Relaxed point defects in AlO2Zn2N (P63mc)

Each is one defect in a periodic cell, named by the atoms that it adds and removes. Nearby atoms may have rearranged, and its site needn't be the most stable one. Unless it was free, the lattice is the bulk crystal's, which may come from another functional.

Zn in place of one O atom (Al18N18O35Zn37, charge +4), relaxed in r2SCAN:
108
Lattice="9.4781 0 0 4.7391 8.2083 0 0 0 15.5815" pbc="T T T"
Al 3.174 1.864 0.101
Al 6.296 1.864 0.102
Al 9.473 1.853 0.069
Al 4.734 4.571 0.079
Al 7.873 4.583 0.076
Al 11.073 4.582 0.078
Al 6.309 7.298 0.093
Al 9.474 7.326 0.053
Al 12.639 7.296 0.096
O 3.148 1.831 1.895
O 6.317 1.83 1.895
O 9.47 1.837 1.872
O 4.73 4.572 1.881
O 7.892 4.576 1.875
O 11.044 4.576 1.877
O 6.309 7.314 1.889
O 9.47 7.31 1.855
O 12.631 7.312 1.891
Zn 1.563 0.928 2.685
Zn 4.731 0.916 2.665
Zn 7.898 0.925 2.688
Zn 3.149 3.662 2.661
Zn 6.305 3.662 2.661
Zn 9.466 3.659 2.665
Zn 4.731 6.389 2.669
Zn 7.897 6.401 2.652
Zn 11.037 6.401 2.655
O 1.574 0.905 4.607
O 4.748 0.906 4.57
O 7.917 0.904 4.61
O 3.177 3.625 4.565
O 6.315 3.625 4.565
O 9.483 3.628 4.582
O 4.747 6.368 4.579
O 7.905 6.383 4.556
O 11.068 6.381 4.56
Zn 3.179 1.815 5.333
Zn 6.316 1.817 5.338
Zn 9.485 1.824 5.345
Zn 4.748 4.54 5.34
Zn 7.882 4.557 5.293
Zn 11.088 4.553 5.293
Zn 6.329 7.271 5.327
Zn 9.487 7.291 5.316
Zn 12.647 7.27 5.33
N 3.16 1.792 7.35
N 4.742 4.523 7.34
N 7.877 4.542 7.282
N 11.082 4.538 7.282
N 9.481 7.282 7.302
N 6.327 1.79 7.356
N 6.323 7.252 7.35
N 12.639 7.251 7.355
N 9.482 1.812 7.453
Al 9.48 3.737 7.695
Al 11.035 6.348 7.743
Al 7.929 6.351 7.745
Al 1.631 0.845 7.752
Al 7.862 0.845 7.755
Al 4.744 0.881 7.799
Al 3.164 3.624 7.791
Al 6.324 3.624 7.792
Al 4.745 6.334 7.786
O 4.746 0.887 9.644
Zn 9.492 1.958 9.571
O 3.146 3.618 9.638
O 6.339 3.618 9.639
O 9.477 3.798 9.579
O 7.997 6.313 9.589
O 10.96 6.308 9.587
O 1.564 0.827 9.729
O 4.747 6.349 9.659
O 7.943 0.818 9.75
Zn 6.448 7.104 10.234
Zn 12.517 7.077 10.23
Zn 3.189 1.808 10.382
Zn 6.306 1.808 10.378
Zn 4.743 4.488 10.386
Zn 7.876 4.532 10.405
Zn 11.082 4.525 10.404
Zn 9.483 7.295 10.402
Zn 9.458 0.278 11.395
O 12.75 7.436 12.232
O 6.18 7.459 12.227
O 3.146 1.869 12.31
O 6.336 1.867 12.308
O 4.738 4.579 12.313
O 7.884 4.6 12.328
O 11.063 4.594 12.327
O 9.474 7.338 12.335
Zn 4.738 0.972 13.149
Zn 7.916 6.411 13.147
Zn 11.028 6.405 13.15
Zn 3.172 3.681 13.171
Zn 6.296 3.678 13.171
Zn 9.471 3.979 13.243
Zn 4.73 6.29 13.22
Zn 1.929 0.837 13.324
Zn 7.541 0.828 13.326
N 4.738 0.943 15.121
N 3.158 3.67 15.137
N 6.314 3.67 15.137
N 9.475 3.674 15.129
N 4.737 6.403 15.147
N 7.887 6.413 15.105
N 11.063 6.412 15.107
N 1.579 0.933 15.169
N 7.894 0.93 15.17

Zn in place of one O atom (Al18N18O35Zn37, charge -2), relaxed in r2SCAN:
108
Lattice="9.4781 0 0 4.7391 8.2083 0 0 0 15.5815" pbc="T T T"
Al 4.744 4.546 0.039
Al 7.918 4.534 0.022
Al 11.053 4.54 0.021
Al 9.488 7.273 0.035
Al 12.634 7.272 0.041
Al 3.191 1.821 0.098
Al 6.3 1.822 0.092
Al 9.487 1.815 0.058
Al 6.339 7.259 0.06
O 7.905 4.533 1.849
O 11.061 4.543 1.847
O 3.187 1.824 1.903
O 6.298 1.819 1.899
O 9.481 1.805 1.885
O 4.739 4.542 1.852
O 6.33 7.258 1.878
O 9.489 7.281 1.853
O 12.631 7.265 1.863
Zn 1.588 0.885 2.613
Zn 7.895 0.886 2.613
Zn 9.484 3.631 2.619
Zn 3.159 3.654 2.628
Zn 6.321 3.652 2.621
Zn 4.738 6.362 2.616
Zn 7.917 6.351 2.615
Zn 11.055 6.355 2.622
Zn 4.741 0.873 2.657
O 1.578 0.916 4.538
O 7.89 0.912 4.537
O 3.153 3.666 4.537
O 6.313 3.664 4.532
O 9.474 3.655 4.541
O 4.731 6.381 4.531
O 7.909 6.387 4.532
O 11.037 6.387 4.536
O 4.736 0.896 4.562
Zn 3.166 1.844 5.302
Zn 6.308 1.843 5.302
Zn 9.473 1.828 5.305
Zn 4.735 4.563 5.323
Zn 7.891 4.57 5.317
Zn 11.058 4.571 5.321
Zn 6.32 7.288 5.295
Zn 12.625 7.287 5.302
Zn 9.473 7.292 5.355
N 3.175 1.847 7.271
N 6.289 1.847 7.272
N 9.466 1.831 7.308
N 4.73 4.562 7.303
N 7.883 4.572 7.299
N 11.056 4.571 7.304
N 6.313 7.292 7.274
N 9.471 7.302 7.343
N 12.623 7.29 7.28
Al 1.61 0.916 7.716
Al 7.852 0.912 7.721
Al 4.734 0.93 7.812
Al 3.156 3.657 7.804
Al 6.309 3.658 7.799
Al 9.47 3.679 7.76
Al 4.732 6.388 7.768
Al 7.884 6.391 7.813
Al 11.057 6.388 7.821
O 1.722 0.928 9.486
O 7.737 0.906 9.497
O 4.738 0.931 9.637
O 3.149 3.66 9.632
O 6.314 3.661 9.621
O 9.472 3.719 9.569
O 4.728 6.361 9.571
O 7.876 6.391 9.632
O 11.071 6.378 9.649
Zn 9.464 1.846 10.101
Zn 3.154 1.836 10.425
Zn 6.32 1.85 10.43
Zn 4.74 4.583 10.394
Zn 7.892 4.568 10.445
Zn 11.042 4.551 10.449
Zn 6.295 7.347 10.382
Zn 9.468 7.303 10.396
Zn 12.655 7.336 10.375
Zn 9.476 0.497 11.895
O 4.706 4.568 12.327
O 9.508 7.287 12.327
O 3.191 1.834 12.358
O 6.261 1.85 12.36
O 7.951 4.492 12.365
O 10.988 4.474 12.377
O 6.384 7.305 12.398
O 12.627 7.382 12.398
Zn 9.441 3.291 13.069
Zn 3.147 3.662 13.147
Zn 6.306 3.701 13.126
Zn 7.955 6.317 13.132
Zn 11.053 6.339 13.115
Zn 4.744 0.872 13.155
Zn 4.761 6.348 13.168
Zn 1.735 0.995 13.328
Zn 7.831 1.223 13.325
N 3.17 3.63 15.142
N 6.32 3.634 15.138
N 9.491 3.626 15.149
N 7.917 6.361 15.142
N 11.066 6.364 15.119
N 4.746 0.898 15.152
N 4.747 6.372 15.158
N 1.619 0.893 15.267
N 7.878 0.902 15.252

Zn in place of one O atom (Al18N18O35Zn37, charge +1, atomic moments summing to 0.6 μB), relaxed in r2SCAN:
108
Lattice="9.4781 0 0 4.7391 8.2083 0 0 0 15.5815" pbc="T T T"
Al 9.475 1.823 0.045
Al 4.736 4.559 0.032
Al 9.476 7.296 0.03
Al 3.173 1.832 0.077
Al 6.302 1.835 0.076
Al 7.88 4.567 0.079
Al 11.075 4.569 0.079
Al 6.316 7.278 0.077
Al 12.638 7.276 0.077
O 4.735 4.557 1.848
O 9.476 7.295 1.845
O 3.164 1.824 1.887
O 6.308 1.826 1.887
O 9.473 1.821 1.871
O 7.889 4.563 1.889
O 11.061 4.563 1.889
O 6.317 7.287 1.888
O 12.635 7.285 1.888
Zn 4.736 0.893 2.646
Zn 3.169 3.652 2.644
Zn 6.3 3.655 2.644
Zn 4.736 6.363 2.644
Zn 7.909 6.391 2.644
Zn 11.04 6.391 2.647
Zn 1.57 0.912 2.652
Zn 7.896 0.91 2.651
Zn 9.474 3.639 2.652
O 4.746 0.899 4.549
O 3.175 3.655 4.547
O 6.314 3.659 4.547
O 4.748 6.373 4.547
O 7.92 6.396 4.546
O 11.052 6.394 4.549
O 1.577 0.917 4.57
O 7.91 0.918 4.57
O 9.482 3.641 4.571
Zn 3.182 1.834 5.315
Zn 6.31 1.839 5.315
Zn 9.484 1.826 5.349
Zn 7.89 4.577 5.315
Zn 11.08 4.571 5.314
Zn 6.331 7.28 5.315
Zn 12.648 7.28 5.315
Zn 4.746 4.562 5.356
Zn 9.488 7.3 5.363
N 3.178 1.834 7.292
N 6.302 1.833 7.292
N 4.742 4.559 7.338
N 7.881 4.57 7.292
N 11.078 4.568 7.291
N 6.321 7.273 7.292
N 9.481 7.295 7.346
N 12.64 7.274 7.292
N 9.48 1.823 7.398
Al 1.644 0.876 7.727
Al 7.84 0.877 7.726
Al 9.48 3.721 7.724
Al 4.742 0.918 7.81
Al 6.321 3.649 7.8
Al 3.166 3.65 7.8
Al 4.743 6.382 7.8
Al 7.898 6.383 7.811
Al 11.067 6.381 7.81
O 1.701 0.845 9.538
O 7.784 0.843 9.537
O 9.483 3.79 9.534
O 4.743 0.922 9.643
O 3.161 3.647 9.637
O 6.329 3.645 9.637
O 4.744 6.39 9.637
O 7.894 6.381 9.643
O 11.07 6.381 9.642
Zn 9.481 1.827 9.724
Zn 3.159 1.827 10.395
Zn 6.329 1.825 10.396
Zn 4.746 4.562 10.391
Zn 7.906 4.556 10.398
Zn 11.063 4.557 10.395
Zn 6.32 7.302 10.399
Zn 9.483 7.297 10.385
Zn 12.646 7.3 10.396
Zn 9.477 1.845 12.016
O 3.144 1.817 12.335
O 6.335 1.818 12.336
O 4.739 4.558 12.327
O 7.909 4.555 12.335
O 11.047 4.554 12.334
O 6.317 7.308 12.335
O 9.48 7.298 12.328
O 12.642 7.31 12.335
Zn 4.739 0.914 13.125
Zn 3.164 3.65 13.143
Zn 6.314 3.653 13.143
Zn 4.741 6.374 13.142
Zn 7.9 6.39 13.13
Zn 11.059 6.388 13.127
Zn 1.76 0.803 13.283
Zn 7.722 0.806 13.283
Zn 9.479 3.887 13.293
N 4.74 0.918 15.119
N 3.157 3.647 15.131
N 6.32 3.649 15.132
N 4.74 6.386 15.132
N 7.894 6.382 15.123
N 11.061 6.384 15.12
N 1.596 0.904 15.204
N 7.88 0.901 15.205
N 9.479 3.67 15.209

Zn in place of one O atom (Al18N18O35Zn37, charge +3, atomic moments summing to 0.7 μB), relaxed in r2SCAN:
108
Lattice="9.4781 0 0 4.7391 8.2083 0 0 0 15.5815" pbc="T T T"
Al 9.474 7.303 0.032
Al 9.474 1.837 0.061
Al 3.179 1.852 0.1
Al 6.291 1.852 0.101
Al 4.735 4.559 0.075
Al 7.882 4.567 0.05
Al 11.066 4.567 0.051
Al 6.315 7.282 0.08
Al 12.633 7.281 0.081
O 9.473 7.293 1.838
O 3.158 1.826 1.893
O 6.312 1.826 1.893
O 9.472 1.828 1.864
O 4.731 4.559 1.878
O 7.9 4.56 1.855
O 11.041 4.563 1.855
O 6.315 7.297 1.879
O 12.632 7.295 1.88
Zn 7.903 6.382 2.643
Zn 11.04 6.385 2.646
Zn 1.566 0.915 2.668
Zn 4.735 0.891 2.657
Zn 7.898 0.913 2.668
Zn 9.47 3.648 2.664
Zn 3.143 3.66 2.658
Zn 6.314 3.66 2.658
Zn 4.734 6.378 2.664
O 7.908 6.376 4.546
O 11.062 6.375 4.549
O 1.572 0.908 4.583
O 4.745 0.897 4.558
O 7.914 0.909 4.584
O 3.168 3.638 4.559
O 6.319 3.639 4.559
O 9.482 3.628 4.576
O 4.746 6.374 4.568
Zn 3.177 1.818 5.322
Zn 6.313 1.821 5.323
Zn 4.745 4.549 5.338
Zn 7.892 4.558 5.318
Zn 11.076 4.555 5.318
Zn 6.333 7.276 5.322
Zn 9.486 7.285 5.326
Zn 12.641 7.277 5.323
Zn 9.484 1.819 5.36
N 3.168 1.809 7.32
N 6.312 1.809 7.321
N 4.74 4.539 7.33
N 7.886 4.547 7.305
N 11.07 4.546 7.305
N 6.323 7.263 7.325
N 9.479 7.281 7.314
N 12.635 7.264 7.327
N 9.479 1.81 7.434
Al 1.631 0.865 7.748
Al 9.479 3.703 7.742
Al 4.741 0.892 7.791
Al 7.854 0.867 7.75
Al 3.165 3.634 7.791
Al 6.318 3.634 7.791
Al 4.742 6.356 7.784
Al 7.914 6.362 7.775
Al 11.047 6.361 7.774
O 1.638 0.85 9.632
O 4.744 0.891 9.632
O 7.854 0.85 9.637
O 3.161 3.632 9.634
O 6.327 3.631 9.634
O 9.48 3.732 9.606
O 7.944 6.344 9.62
O 11.018 6.343 9.618
O 4.745 6.365 9.64
Zn 9.486 1.858 9.741
Zn 6.383 7.198 10.29
Zn 12.581 7.192 10.283
Zn 3.191 1.819 10.37
Zn 6.297 1.819 10.369
Zn 4.746 4.528 10.381
Zn 7.881 4.541 10.39
Zn 11.083 4.539 10.388
Zn 9.483 7.293 10.387
Zn 9.471 0.498 11.849
O 3.184 1.868 12.301
O 6.291 1.868 12.3
O 4.739 4.574 12.313
O 7.888 4.572 12.322
O 11.065 4.571 12.321
O 9.474 7.319 12.325
O 6.222 7.407 12.277
O 12.726 7.403 12.276
Zn 4.734 0.935 13.141
Zn 7.907 6.395 13.12
Zn 11.041 6.394 13.119
Zn 3.176 3.678 13.159
Zn 6.296 3.677 13.16
Zn 9.476 3.873 13.187
Zn 4.734 6.28 13.215
Zn 1.939 0.898 13.324
Zn 7.529 0.896 13.328
N 4.738 0.927 15.119
N 3.161 3.656 15.131
N 6.312 3.656 15.131
N 9.476 3.65 15.104
N 4.737 6.389 15.148
N 7.888 6.395 15.092
N 11.063 6.395 15.091
N 1.587 0.919 15.178
N 7.887 0.918 15.179

Zn in place of one O atom (Al18N18O35Zn37, charge -1, atomic moments summing to 0.6 μB), relaxed in r2SCAN:
108
Lattice="9.4781 0 0 4.7391 8.2083 0 0 0 15.5815" pbc="T T T"
Al 7.909 4.541 0.026
Al 11.052 4.546 0.022
Al 4.74 4.551 0.042
Al 9.484 7.278 0.031
Al 12.627 7.275 0.049
Al 3.184 1.825 0.095
Al 6.294 1.826 0.096
Al 9.482 1.821 0.064
Al 6.335 7.264 0.059
O 11.058 4.549 1.848
O 3.18 1.822 1.901
O 6.294 1.824 1.903
O 9.483 1.807 1.89
O 4.737 4.545 1.854
O 7.898 4.541 1.852
O 6.327 7.265 1.877
O 9.485 7.28 1.85
O 12.628 7.266 1.87
Zn 1.585 0.887 2.626
Zn 7.893 0.89 2.616
Zn 9.48 3.637 2.619
Zn 3.155 3.655 2.625
Zn 6.318 3.656 2.629
Zn 4.736 6.364 2.619
Zn 7.913 6.357 2.619
Zn 11.05 6.358 2.63
Zn 4.738 0.873 2.653
O 1.58 0.913 4.546
O 7.894 0.911 4.538
O 3.155 3.668 4.531
O 6.315 3.666 4.536
O 9.475 3.652 4.54
O 4.732 6.381 4.531
O 7.911 6.385 4.532
O 11.038 6.386 4.54
O 4.739 0.892 4.555
Zn 3.173 1.846 5.296
Zn 6.308 1.842 5.301
Zn 9.474 1.829 5.31
Zn 4.735 4.564 5.327
Zn 7.894 4.569 5.321
Zn 11.059 4.568 5.324
Zn 6.323 7.281 5.299
Zn 12.627 7.285 5.307
Zn 9.474 7.291 5.36
N 3.182 1.848 7.263
N 6.292 1.844 7.269
N 9.473 1.822 7.318
N 4.732 4.561 7.307
N 7.886 4.566 7.304
N 11.056 4.565 7.307
N 6.317 7.281 7.275
N 9.473 7.297 7.346
N 12.625 7.282 7.285
Al 1.625 0.905 7.699
Al 7.851 0.906 7.716
Al 4.737 0.927 7.806
Al 3.158 3.655 7.802
Al 6.311 3.654 7.8
Al 9.472 3.674 7.766
Al 4.735 6.384 7.777
Al 7.888 6.384 7.818
Al 11.057 6.382 7.822
O 1.758 0.905 9.47
O 7.739 0.903 9.495
O 4.745 0.927 9.634
O 3.149 3.662 9.634
O 6.315 3.658 9.626
O 9.471 3.689 9.585
O 4.734 6.363 9.589
O 7.878 6.379 9.646
O 11.069 6.371 9.655
Zn 9.497 1.794 10.028
Zn 3.167 1.838 10.411
Zn 6.32 1.844 10.42
Zn 11.04 4.544 10.446
Zn 4.738 4.578 10.392
Zn 7.894 4.553 10.44
Zn 6.301 7.349 10.378
Zn 9.47 7.305 10.392
Zn 12.65 7.333 10.368
Zn 9.466 0.518 11.882
O 3.193 1.837 12.345
O 4.713 4.571 12.326
O 9.499 7.289 12.325
O 6.271 1.847 12.352
O 7.943 4.497 12.362
O 10.987 4.479 12.375
O 6.349 7.334 12.402
O 12.648 7.383 12.39
Zn 9.442 3.316 13.103
Zn 3.146 3.664 13.145
Zn 6.304 3.692 13.134
Zn 7.944 6.328 13.125
Zn 11.054 6.346 13.113
Zn 4.747 0.879 13.152
Zn 4.748 6.341 13.177
Zn 1.743 1.013 13.323
Zn 7.827 1.227 13.339
N 4.741 0.904 15.148
N 3.167 3.635 15.139
N 6.315 3.637 15.137
N 7.911 6.366 15.13
N 11.062 6.369 15.113
N 9.485 3.634 15.158
N 4.742 6.378 15.156
N 1.61 0.898 15.252
N 7.874 0.905 15.259

Zn in place of one N atom (Al18N17O36Zn37, charge +1, atomic moments summing to 1.1 μB), loosely relaxed in r2SCAN:
108
Lattice="9.4781 0 0 4.7391 8.2083 0 0 0 15.5815" pbc="T T T"
Al 3.181 1.837 0.012
Al 6.303 1.836 0.02
Al 4.737 4.558 0.045
Al 7.876 4.575 0.011
Al 11.082 4.574 0.01
Al 6.319 7.272 0.013
Al 9.479 7.296 0.044
Al 12.639 7.279 0.02
Al 9.48 1.824 0.051
O 3.215 1.859 1.831
O 6.272 1.855 1.843
O 7.828 4.595 1.828
O 11.123 4.593 1.828
O 6.313 7.225 1.831
O 12.641 7.241 1.843
O 9.478 1.825 1.906
O 4.733 4.556 1.87
O 9.478 7.294 1.878
Zn 1.677 0.849 2.431
Zn 9.474 3.766 2.407
Zn 7.809 0.86 2.471
Zn 4.737 0.907 2.662
Zn 3.166 3.65 2.659
Zn 6.302 3.656 2.657
Zn 4.738 6.366 2.657
Zn 7.897 6.383 2.667
Zn 11.055 6.382 2.664
O 9.476 3.817 4.334
O 1.698 0.846 4.353
O 7.839 0.884 4.41
Zn 9.521 1.878 4.449
O 4.749 0.92 4.582
O 3.149 3.642 4.581
O 6.322 3.648 4.578
O 4.74 6.389 4.579
O 7.893 6.391 4.581
O 11.072 6.396 4.584
Zn 3.133 1.806 5.326
Zn 6.35 1.819 5.328
Zn 7.924 4.549 5.333
Zn 11.03 4.549 5.326
Zn 6.314 7.335 5.341
Zn 9.478 7.297 5.339
Zn 12.653 7.334 5.331
Zn 4.736 4.561 5.353
Zn 9.549 1.847 6.736
N 3.159 1.804 7.342
N 6.318 1.818 7.339
N 7.845 4.613 7.337
N 11.049 4.569 7.34
N 6.342 7.203 7.345
N 12.637 7.284 7.341
N 4.714 4.535 7.351
N 9.486 7.294 7.351
Al 4.745 0.904 7.827
Al 3.139 3.634 7.834
Al 6.311 3.655 7.828
Al 4.743 6.359 7.831
Al 7.912 6.382 7.841
Al 11.062 6.384 7.828
Al 1.755 0.722 7.932
Al 9.418 3.873 7.917
Al 7.745 0.81 7.974
O 4.756 0.918 9.648
O 11.076 6.383 9.649
O 1.613 0.873 9.706
O 7.886 0.897 9.737
O 3.14 3.629 9.655
O 6.326 3.642 9.651
O 9.473 3.676 9.697
O 4.74 6.382 9.654
O 7.917 6.384 9.666
Zn 9.503 1.828 10.439
Zn 4.732 4.548 10.4
Zn 9.498 7.299 10.425
Zn 3.191 1.825 10.464
Zn 6.3 1.851 10.48
Zn 7.871 4.571 10.472
Zn 11.078 4.571 10.462
Zn 6.322 7.24 10.476
Zn 12.654 7.254 10.481
O 4.737 4.556 12.309
O 9.484 7.296 12.329
O 3.161 1.814 12.365
O 6.321 1.821 12.377
O 9.485 1.821 12.356
O 7.9 4.554 12.372
O 11.054 4.558 12.364
O 6.317 7.289 12.374
O 12.641 7.294 12.377
Zn 3.171 3.649 13.13
Zn 6.299 3.655 13.142
Zn 4.737 6.357 13.147
Zn 7.916 6.39 13.139
Zn 11.045 6.388 13.146
Zn 1.578 0.906 13.162
Zn 4.74 0.891 13.151
Zn 7.906 0.912 13.164
Zn 9.478 3.638 13.164
N 4.744 0.905 15.124
N 3.17 3.654 15.105
N 6.312 3.654 15.116
N 4.74 6.376 15.12
N 7.909 6.392 15.113
N 11.056 6.392 15.12
N 1.585 0.912 15.16
N 7.901 0.915 15.16
N 9.481 3.654 15.164

Zn in place of one N atom (Al18N17O36Zn37, charge +3), relaxed in r2SCAN:
108
Lattice="9.4781 0 0 4.7391 8.2083 0 0 0 15.5815" pbc="T T T"
Al 3.166 1.83 0.029
Al 6.307 1.831 0.029
Al 4.737 4.551 0.022
Al 6.311 7.287 0.022
Al 9.475 7.293 0.02
Al 12.64 7.286 0.02
Al 9.476 1.831 0.073
O 7.78 4.618 1.818
O 11.165 4.614 1.819
O 3.174 1.831 1.88
O 6.298 1.834 1.879
O 4.736 4.541 1.856
O 6.3 7.271 1.867
O 9.475 7.281 1.863
O 12.651 7.266 1.865
O 9.475 1.86 1.995
Zn 9.472 3.93 2.303
Zn 1.678 0.837 2.546
Zn 7.793 0.834 2.539
Zn 4.736 0.89 2.622
Zn 3.181 3.648 2.635
Zn 6.289 3.65 2.638
Zn 4.736 6.339 2.61
Zn 7.89 6.401 2.624
Zn 11.056 6.399 2.622
Zn 9.466 2.139 4.063
O 9.474 3.967 4.33
O 4.742 6.355 4.547
O 7.89 6.439 4.547
O 11.068 6.438 4.546
O 4.738 0.924 4.555
O 8.011 0.95 4.616
O 1.455 0.956 4.628
O 3.142 3.633 4.562
O 6.341 3.633 4.565
Zn 3.164 1.827 5.331
Zn 6.315 1.826 5.331
Zn 4.742 4.524 5.34
Zn 7.883 4.607 5.312
Zn 11.076 4.604 5.305
Zn 6.314 7.228 5.321
Zn 12.648 7.228 5.316
Zn 9.481 7.312 5.336
Zn 9.481 1.207 6.245
N 3.177 1.796 7.326
N 6.304 1.796 7.327
N 4.742 4.524 7.334
N 7.892 4.523 7.304
N 11.069 4.518 7.297
N 6.315 7.249 7.328
N 12.646 7.248 7.321
N 9.479 7.261 7.332
Al 4.742 0.871 7.84
Al 3.174 3.62 7.839
Al 6.313 3.62 7.841
Al 7.912 6.34 7.828
Al 11.046 6.34 7.828
Al 9.479 3.798 7.858
Al 4.743 6.326 7.86
Al 1.819 0.752 7.964
Al 7.67 0.756 7.962
O 4.742 0.881 9.649
O 3.154 3.611 9.648
O 6.336 3.611 9.65
O 9.483 3.563 9.611
O 7.897 6.341 9.639
O 11.066 6.339 9.637
O 1.578 0.878 9.692
O 7.907 0.879 9.692
O 4.741 6.361 9.66
Zn 4.747 4.525 10.435
Zn 9.485 7.26 10.44
Zn 3.193 1.812 10.488
Zn 6.295 1.812 10.488
Zn 9.485 1.787 10.517
Zn 7.904 4.521 10.46
Zn 11.069 4.519 10.461
Zn 6.323 7.224 10.489
Zn 12.641 7.225 10.489
O 4.736 4.545 12.333
O 9.474 7.286 12.336
O 3.154 1.796 12.377
O 6.32 1.796 12.376
O 9.476 1.818 12.405
O 7.909 4.54 12.356
O 11.043 4.54 12.356
O 6.308 7.289 12.376
O 12.642 7.288 12.377
Zn 3.164 3.631 13.132
Zn 6.307 3.632 13.131
Zn 7.901 6.378 13.132
Zn 11.046 6.378 13.131
Zn 1.577 0.894 13.184
Zn 4.737 0.882 13.167
Zn 7.895 0.894 13.184
Zn 9.475 3.641 13.187
Zn 4.736 6.352 13.16
N 4.739 0.91 15.149
N 3.168 3.641 15.112
N 6.308 3.641 15.111
N 4.739 6.377 15.14
N 7.894 6.399 15.113
N 11.059 6.399 15.113
N 1.571 0.921 15.188
N 7.907 0.921 15.187
N 9.477 3.666 15.206
Al 7.852 4.583 15.57
Al 11.099 4.582 15.57

Zn in place of one N atom (Al18N17O36Zn37, charge -1), relaxed in r2SCAN:
108
Lattice="9.4781 0 0 4.7391 8.2083 0 0 0 15.5815" pbc="T T T"
Al 6.309 1.832 0.011
Al 4.74 4.558 0.048
Al 12.64 7.278 0.012
Al 9.481 7.296 0.051
O 9.478 1.819 1.821
O 3.225 1.865 1.804
O 6.275 1.852 1.825
O 7.828 4.593 1.801
O 11.131 4.589 1.802
O 6.317 7.215 1.803
O 12.641 7.239 1.825
O 4.735 4.552 1.868
O 9.478 7.29 1.878
Zn 1.653 0.864 2.398
Zn 9.476 3.729 2.391
Zn 7.84 0.874 2.47
Zn 4.734 0.914 2.676
Zn 3.159 3.643 2.671
Zn 6.316 3.65 2.667
Zn 4.741 6.373 2.664
Zn 7.891 6.372 2.686
Zn 11.06 6.367 2.679
O 1.761 0.811 4.275
O 9.484 3.859 4.265
O 7.828 0.868 4.369
O 4.758 0.925 4.593
Zn 9.565 1.877 4.624
O 3.151 3.639 4.587
O 6.32 3.645 4.581
O 4.74 6.377 4.578
O 7.883 6.372 4.595
O 11.082 6.386 4.594
Zn 3.1 1.79 5.347
Zn 6.389 1.81 5.344
Zn 9.474 7.289 5.34
Zn 12.664 7.357 5.346
Zn 7.963 4.504 5.356
Zn 10.998 4.515 5.354
Zn 4.737 4.554 5.373
Zn 6.303 7.368 5.353
Zn 9.536 1.87 6.829
N 3.155 1.796 7.371
N 6.329 1.811 7.361
N 4.705 4.526 7.368
N 7.818 4.638 7.36
N 11.049 4.587 7.374
N 6.341 7.179 7.357
N 9.484 7.298 7.358
N 12.633 7.281 7.36
Al 4.75 0.907 7.832
Al 3.125 3.628 7.849
Al 6.313 3.652 7.837
Al 4.739 6.358 7.834
Al 11.062 6.396 7.836
Al 1.704 0.707 7.929
Al 9.39 3.874 7.916
Al 7.91 6.392 7.851
Al 7.804 0.827 8.014
O 1.628 0.859 9.73
O 4.752 0.922 9.657
O 3.13 3.629 9.676
O 6.315 3.64 9.666
O 9.462 3.723 9.722
O 4.73 6.376 9.665
O 7.918 6.399 9.681
O 11.069 6.395 9.663
O 7.846 0.875 9.798
Zn 9.492 1.84 10.365
Zn 4.722 4.546 10.394
Zn 9.493 7.308 10.422
Zn 3.183 1.816 10.457
Zn 6.281 1.853 10.485
Zn 7.854 4.588 10.464
Zn 11.065 4.586 10.457
Zn 6.315 7.238 10.466
Zn 12.645 7.24 10.491
O 9.489 1.83 12.314
O 4.74 4.56 12.312
O 9.489 7.304 12.336
O 3.172 1.824 12.37
O 6.318 1.828 12.389
O 7.891 4.562 12.375
O 11.066 4.569 12.371
O 6.317 7.288 12.376
O 12.644 7.291 12.394
Zn 1.575 0.916 13.121
Zn 4.742 0.895 13.148
Zn 7.918 0.923 13.127
Zn 9.48 3.642 13.121
Zn 3.177 3.656 13.122
Zn 6.298 3.661 13.135
Zn 4.742 6.357 13.14
Zn 7.92 6.396 13.127
Zn 11.044 6.394 13.145
N 1.59 0.908 15.127
N 4.747 0.903 15.12
N 7.901 0.91 15.128
N 3.176 3.653 15.098
N 6.31 3.651 15.11
N 9.483 3.659 15.128
N 4.741 6.374 15.113
N 7.916 6.391 15.105
N 11.054 6.393 15.119
Al 3.182 1.835 15.579
Al 9.481 1.824 15.579
Al 7.877 4.572 15.577
Al 11.085 4.571 15.577
Al 6.324 7.269 15.579
